Relaxed structures: ZnGeO3

In ZnGeO3, one Zn atom in 8 was replaced by Si, P or Sn. All runs used one cell of 40 atoms, in which the atoms and the lattice relaxed.

Si substituting for Zn in ZnGeO3 (Pnma), 1 in 8, spin-polarized, relaxed in r2SCAN:
40
Lattice="-5.0817 0 -4.937 5.2211 0 -5.0778 0 -7.3735 0" pbc="T T T"
O 0.426 -1.843 -9.427
O -0.893 -6.823 -8.263
O -0.893 -4.238 -8.263
Ge 2.679 -7.335 -7.534
Si -0.062 -5.53 -7.538
Ge 2.679 -3.725 -7.534
Zn -0.096 -1.843 -7.492
O 2.578 -5.53 -6.967
O -2.844 -5.53 -6.838
O 1.091 -3.226 -6.597
O 1.091 -0.461 -6.597
O 3.657 -3.273 -5.933
O -1.519 -3.201 -5.911
O -1.519 -0.485 -5.911
O 3.657 -0.414 -5.933
O -0.231 -5.53 -5.84
Zn 2.491 -1.843 -5.097
Zn 2.83 -5.53 -5.03
Ge -5.015 -3.677 -4.987
Ge 0.085 -3.627 -5.026
Ge 0.085 -0.06 -5.026
Ge -5.015 -0.01 -4.987
Zn -2.305 -5.53 -4.872
Zn -2.656 -1.843 -4.915
O 0.382 -1.843 -4.435
O -3.438 -7.011 -4.083
O 1.66 -6.915 -4.123
O 1.66 -4.145 -4.123
O -3.438 -4.05 -4.083
O -0.919 -6.884 -3.508
O -0.919 -4.177 -3.508
O 2.936 -1.843 -3.136
O -2.18 -1.843 -2.984
Zn 0.189 -5.53 -2.508
Ge 2.54 -3.666 -2.502
Zn -0.206 -1.843 -2.511
Ge 2.54 -0.021 -2.502
O 0.966 -3.217 -1.633
O 0.966 -0.47 -1.633
O -0.254 -5.53 -0.507

Si substituting for Zn in ZnGeO3 (Pnma), 1 in 8, spin-polarized, relaxed in PBEsol:
40
Lattice="-5.0833 0 -4.9589 5.201 0 -5.078 0 -7.3971 0" pbc="T T T"
O 0.422 -1.849 -9.441
O -0.88 -6.84 -8.293
O -0.88 -4.255 -8.293
Si -0.001 -5.548 -7.564
Ge 2.664 -7.366 -7.548
Ge 2.664 -3.73 -7.548
Zn -0.117 -1.849 -7.506
O 2.486 -5.548 -6.973
O -2.859 -5.548 -6.854
O 1.063 -3.239 -6.631
O 1.063 -0.46 -6.631
O -0.248 -5.548 -5.854
O 3.618 -3.279 -5.926
O -1.532 -3.204 -5.917
O -1.532 -0.495 -5.917
O 3.618 -0.42 -5.926
Zn 2.472 -1.849 -5.083
Zn 2.814 -5.548 -5.041
Ge -5.033 -3.693 -4.994
Ge 0.074 -3.645 -5.04
Ge 0.074 -0.053 -5.04
Ge -5.033 -0.006 -4.994
Zn -2.306 -5.548 -4.894
Zn -2.677 -1.849 -4.933
O 0.403 -1.849 -4.445
O -3.441 -7.021 -4.106
O 1.646 -6.923 -4.132
O 1.646 -4.173 -4.132
O -3.441 -4.074 -4.106
O -0.932 -6.892 -3.504
O -0.932 -4.203 -3.504
O 2.943 -1.849 -3.134
O -2.16 -1.849 -3.004
Zn 0.198 -5.548 -2.516
Ge 2.537 -3.684 -2.5
Zn -0.191 -1.849 -2.522
Ge 2.537 -0.015 -2.5
O 0.948 -3.227 -1.633
O 0.948 -0.471 -1.633
O -0.29 -5.548 -0.526

Si substituting for Zn in ZnGeO3 (Pnma), 1 in 8, spin-polarized, relaxed in r2SCAN+D3(BJ):
40
Lattice="-5.0726 0 -4.9248 5.2019 0 -5.0551 0 -7.3479 0" pbc="T T T"
O 0.411 -1.837 -9.388
O -0.89 -6.801 -8.243
O -0.89 -4.221 -8.243
Ge 2.666 -7.311 -7.507
Si -0.053 -5.511 -7.516
Ge 2.666 -3.711 -7.507
Zn -0.112 -1.837 -7.456
O 2.559 -5.511 -6.941
O -2.836 -5.511 -6.818
O 1.082 -3.216 -6.576
O 1.082 -0.457 -6.576
O 3.639 -3.261 -5.908
O -1.517 -3.188 -5.896
O -1.517 -0.486 -5.896
O 3.639 -0.413 -5.908
O -0.235 -5.511 -5.819
Zn 2.471 -1.837 -5.08
Zn 2.822 -5.511 -5.011
Ge -5.012 -3.664 -4.965
Ge 0.08 -3.617 -5.008
Ge 0.08 -0.057 -5.008
Ge -5.012 -0.01 -4.965
Zn -2.301 -5.511 -4.858
Zn -2.665 -1.837 -4.905
O 0.378 -1.837 -4.418
O -3.43 -6.988 -4.075
O 1.651 -6.888 -4.107
O 1.651 -4.134 -4.107
O -3.43 -4.034 -4.075
O -0.921 -6.859 -3.493
O -0.921 -4.162 -3.493
O 2.92 -1.837 -3.125
O -2.178 -1.837 -2.978
Zn 0.193 -5.511 -2.499
Ge 2.53 -3.653 -2.492
Zn -0.21 -1.837 -2.496
Ge 2.53 -0.021 -2.492
O 0.961 -3.206 -1.622
O 0.961 -0.468 -1.622
O -0.254 -5.511 -0.507

P substituting for Zn in ZnGeO3 (Pnma), 1 in 8, relaxed in r2SCAN:
40
Lattice="-5.0706 0 -4.9036 5.3011 0 -5.1358 0 -7.3603 0" pbc="T T T"
O 0.51 -1.84 -9.458
O -0.891 -6.753 -8.185
O -0.891 -4.287 -8.185
Ge 2.742 -7.318 -7.559
P 0.036 -5.52 -7.587
Ge 2.742 -3.722 -7.559
Zn -0.043 -1.84 -7.53
O 2.779 -5.52 -7.005
O -2.886 -5.52 -6.806
O 1.15 -3.216 -6.618
O 1.15 -0.464 -6.618
O 3.742 -3.27 -5.98
O 3.742 -0.41 -5.98
O -0.246 -5.52 -5.905
O -1.491 -3.197 -5.907
O -1.491 -0.483 -5.907
Zn 2.918 -5.52 -5.052
Zn 2.575 -1.84 -5.123
Ge -4.961 -3.653 -4.997
Ge 0.133 -3.616 -5.049
Ge 0.133 -0.064 -5.049
Ge -4.961 -0.027 -4.997
Zn -2.589 -1.84 -4.888
Zn -2.256 -5.52 -4.838
O 0.413 -1.84 -4.461
O 1.726 -6.917 -4.169
O 1.726 -4.123 -4.169
O -3.392 -7.024 -4.071
O -3.392 -4.017 -4.071
O -0.864 -6.875 -3.543
O -0.864 -4.165 -3.543
O 2.986 -1.84 -3.164
O -2.175 -1.84 -2.955
Zn -0.203 -1.84 -2.556
Zn 0.154 -5.52 -2.488
Ge 2.555 -3.68 -2.512
Ge 2.555 0 -2.512
O 0.985 -3.195 -1.668
O 0.985 -0.485 -1.668
O -0.234 -5.52 -0.458

P substituting for Zn in ZnGeO3 (Pnma), 1 in 8, relaxed in PBEsol:
40
Lattice="-5.077 0 -4.9243 5.2818 0 -5.1307 0 -7.3828 0" pbc="T T T"
O 0.509 -1.846 -9.46
O -0.89 -6.778 -8.218
O -0.89 -4.297 -8.218
Ge 2.733 -7.34 -7.569
P 0.051 -5.537 -7.607
Ge 2.733 -3.734 -7.569
Zn -0.062 -1.846 -7.535
O 2.742 -5.537 -6.999
O -2.904 -5.537 -6.823
O 1.123 -3.23 -6.643
O 1.123 -0.461 -6.643
O 3.709 -3.272 -5.966
O 3.709 -0.42 -5.966
O -0.273 -5.537 -5.919
O -1.51 -3.199 -5.914
O -1.51 -0.493 -5.914
Zn 2.901 -5.537 -5.053
Ge 0.12 -3.633 -5.062
Zn 2.547 -1.846 -5.114
Ge 0.12 -0.059 -5.062
Ge -4.984 -3.667 -5
Ge -4.984 -0.024 -5
Zn -2.271 -5.537 -4.861
Zn -2.616 -1.846 -4.899
O 0.431 -1.846 -4.468
O 1.717 -6.928 -4.175
O 1.717 -4.146 -4.175
O -3.399 -7.034 -4.091
O -3.399 -4.04 -4.091
O -0.879 -6.885 -3.541
O -0.879 -4.19 -3.541
O 2.991 -1.846 -3.162
O -2.157 -1.846 -2.972
Zn -0.195 -1.846 -2.563
Zn 0.154 -5.537 -2.486
Ge 2.548 -3.692 -2.511
Ge 2.548 0 -2.511
O 0.966 -3.206 -1.669
O 0.966 -0.486 -1.669
O -0.258 -5.537 -0.463

P substituting for Zn in ZnGeO3 (Pnma), 1 in 8, relaxed in r2SCAN+D3(BJ):
40
Lattice="-5.0623 0 -4.8928 5.2778 0 -5.1093 0 -7.3367 0" pbc="T T T"
O 0.491 -1.834 -9.414
O -0.892 -6.735 -8.166
O -0.892 -4.27 -8.166
P 0.036 -5.502 -7.563
Ge 2.728 -7.295 -7.531
Ge 2.728 -3.71 -7.531
Zn -0.061 -1.834 -7.491
O 2.761 -5.502 -6.977
O -2.881 -5.502 -6.787
O 1.138 -3.208 -6.594
O 1.138 -0.461 -6.594
O 3.72 -3.258 -5.953
O 3.72 -0.41 -5.953
O -0.254 -5.502 -5.882
O -1.491 -3.184 -5.89
O -1.491 -0.484 -5.89
Zn 2.548 -1.834 -5.106
Zn 2.905 -5.502 -5.03
Ge -4.96 -3.642 -4.975
Ge 0.126 -3.606 -5.03
Ge 0.126 -0.062 -5.03
Ge -4.96 -0.026 -4.975
Zn -2.602 -1.834 -4.878
Zn -2.257 -5.502 -4.827
O 0.409 -1.834 -4.443
O 1.714 -6.891 -4.151
O 1.714 -4.114 -4.151
O -3.385 -7.002 -4.063
O -3.385 -4.003 -4.063
O -0.868 -6.855 -3.525
O -0.868 -4.15 -3.525
O 2.969 -1.834 -3.151
O -2.174 -1.834 -2.95
Zn 0.156 -5.502 -2.477
Ge 2.544 -3.666 -2.502
Zn -0.208 -1.834 -2.539
Ge 2.544 -0.002 -2.502
O 0.979 -3.185 -1.656
O 0.979 -0.484 -1.656
O -0.234 -5.502 -0.455

Sn substituting for Zn in ZnGeO3 (Pnma), 1 in 8, relaxed in r2SCAN:
40
Lattice="-5.1519 0 -5.0663 5.1268 0 -5.0411 0 -7.3591 0" pbc="T T T"
O 0.262 -1.84 -9.502
O -1.136 -6.99 -8.665
O -1.136 -4.049 -8.665
Sn 0.13 -5.519 -7.59
Zn -0.225 -1.84 -7.512
O -2.852 -5.519 -7.059
O 2.545 -5.519 -6.95
O 0.99 -3.247 -6.622
O 0.99 -0.433 -6.622
O -1.559 -3.211 -6.054
O -1.559 -0.468 -6.054
O 3.569 -3.191 -6.007
O 3.569 -0.489 -6.007
O -0.453 -5.519 -5.392
Zn -2.488 -5.519 -5.089
Zn -2.751 -1.84 -5.073
Zn 2.371 -1.84 -5.081
Zn 2.773 -5.519 -4.977
Ge -0.037 -3.659 -5.007
Ge -0.037 -0.021 -5.007
O 0.279 -1.84 -4.482
O -3.507 -6.98 -4.152
O -3.507 -4.059 -4.152
O 1.537 -6.913 -4.118
O 1.537 -4.125 -4.118
O -0.943 -7.019 -3.4
O -0.943 -4.02 -3.4
O -2.31 -1.84 -3.11
O 2.796 -1.84 -3.11
Ge 2.508 -3.645 -2.553
Ge 2.508 -0.034 -2.553
Zn 0.115 -5.519 -2.548
Ge -2.539 -3.665 -2.517
Zn -0.238 -1.84 -2.505
Ge -2.539 -0.015 -2.517
O 0.998 -3.202 -1.572
O 0.998 -0.478 -1.572
O -0.181 -5.519 -0.556
Ge 0.01 -3.64 -0.032
Ge 0.01 -0.04 -0.032

Sn substituting for Zn in ZnGeO3 (Pnma), 1 in 8, relaxed in PBEsol:
40
Lattice="-5.1525 0 -5.0811 5.1282 0 -5.0566 0 -7.3891 0" pbc="T T T"
O 0.286 -1.847 -9.523
O -1.129 -7.002 -8.678
O -1.129 -4.082 -8.678
Sn 0.169 -5.542 -7.615
Zn -0.232 -1.847 -7.538
O -2.893 -5.542 -7.074
O 2.523 -5.542 -6.962
O 0.969 -3.267 -6.667
O 0.969 -0.428 -6.667
O -1.571 -3.217 -6.057
O -1.571 -0.477 -6.057
O 3.554 -3.196 -6.013
O 3.554 -0.499 -6.013
O -0.473 -5.542 -5.431
Zn -2.491 -5.542 -5.112
Zn -2.758 -1.847 -5.092
Zn 2.375 -1.847 -5.077
Zn 2.785 -5.542 -4.989
Ge -0.037 -3.675 -5.026
Ge -0.037 -0.019 -5.026
O 0.312 -1.847 -4.496
O -3.508 -6.989 -4.164
O -3.508 -4.095 -4.164
O 1.547 -6.936 -4.145
O 1.547 -4.148 -4.145
O -0.93 -7.038 -3.399
O -0.93 -4.046 -3.399
O -2.285 -1.847 -3.132
O 2.829 -1.847 -3.117
Zn 0.125 -5.542 -2.551
Ge 2.508 -3.664 -2.557
Ge 2.508 -0.031 -2.557
Ge -2.535 -3.675 -2.523
Zn -0.231 -1.847 -2.523
Ge -2.535 -0.019 -2.523
O 0.99 -3.201 -1.582
O 0.99 -0.493 -1.582
O -0.208 -5.542 -0.564
Ge 0.007 -3.654 -0.031
Ge 0.007 -0.04 -0.031

Sn substituting for Zn in ZnGeO3 (Pnma), 1 in 8, relaxed in r2SCAN+D3(BJ):
40
Lattice="-5.1381 0 -5.0505 5.1147 0 -5.027 0 -7.3347 0" pbc="T T T"
O 0.262 -1.834 -9.473
O -1.132 -6.966 -8.639
O -1.132 -4.036 -8.639
Sn 0.132 -5.501 -7.567
Zn -0.228 -1.834 -7.489
O -2.841 -5.501 -7.037
O 2.543 -5.501 -6.93
O 0.988 -3.235 -6.602
O 0.988 -0.433 -6.602
O -1.554 -3.2 -6.037
O 3.56 -3.18 -5.989
O -1.554 -0.467 -6.037
O 3.56 -0.487 -5.989
O -0.451 -5.501 -5.377
Zn -2.478 -5.501 -5.071
Zn -2.748 -1.834 -5.059
Zn 2.361 -1.834 -5.069
Zn 2.771 -5.501 -4.961
Ge -0.036 -3.646 -4.992
Ge -0.036 -0.021 -4.992
O 0.278 -1.834 -4.467
O -3.495 -6.958 -4.141
O 1.534 -6.888 -4.106
O 1.534 -4.114 -4.106
O -3.495 -4.044 -4.141
O -0.94 -6.995 -3.389
O -0.94 -4.007 -3.389
O -2.306 -1.834 -3.101
O 2.789 -1.834 -3.103
Zn 0.121 -5.501 -2.544
Ge -2.533 -3.653 -2.509
Ge 2.502 -3.633 -2.545
Zn -0.241 -1.834 -2.495
Ge -2.533 -0.014 -2.509
Ge 2.502 -0.034 -2.545
O 0.995 -3.19 -1.568
O 0.995 -0.477 -1.568
O -0.178 -5.501 -0.555
Ge 0.01 -3.628 -0.031
Ge 0.01 -0.039 -0.031
